Relaxed crystal structures

LiSr2ReN4 (P21/m), relaxed in r2SCAN+rVV10:
{"group": "P2_1/m", "cell": {"a": 6.148, "b": 5.822, "c": 6.851, "beta": 106.53}, "sites": [["Li", "2e", 0.1929, 0.25, 0.31], ["Sr", "2e", 0.7175, 0.25, 0.4314], ["Sr", "2e", 0.7614, 0.25, 0.9426], ["Re", "2e", 0.2167, 0.25, 0.7982], ["N", "2e", 0.3821, 0.25, 0.0644], ["N", "2e", 0.3994, 0.25, 0.6274], ["N", "4f", 0.0292, 0.0048, 0.748]]}

LaBN2 (P-1), relaxed in r2SCAN+rVV10:
{"group": "P-1", "cell": {"a": 6.587, "b": 6.872, "c": 7.799, "alpha": 105.99, "beta": 90.61, "gamma": 115.58}, "sites": [["La", "2i", 0.0307, 0.2811, 0.0781], ["La", "2i", 0.0394, 0.2853, 0.5619], ["La", "2i", 0.4433, 0.1666, 0.7986], ["B", "2i", 0.2343, 0.08, 0.2741], ["B", "2i", 0.3995, 0.7089, 0.8269], ["B", "2i", 0.3988, 0.7214, 0.5147], ["N", "2i", 0.0125, 0.0172, 0.7517], ["N", "2i", 0.2623, 0.5878, 0.3406], ["N", "2i", 0.2681, 0.5508, 0.9194], ["N", "2i", 0.2725, 0.7164, 0.6719], ["N", "2i", 0.3534, 0.139, 0.4559], ["N", "2i", 0.3554, 0.1303, 0.1209]]}
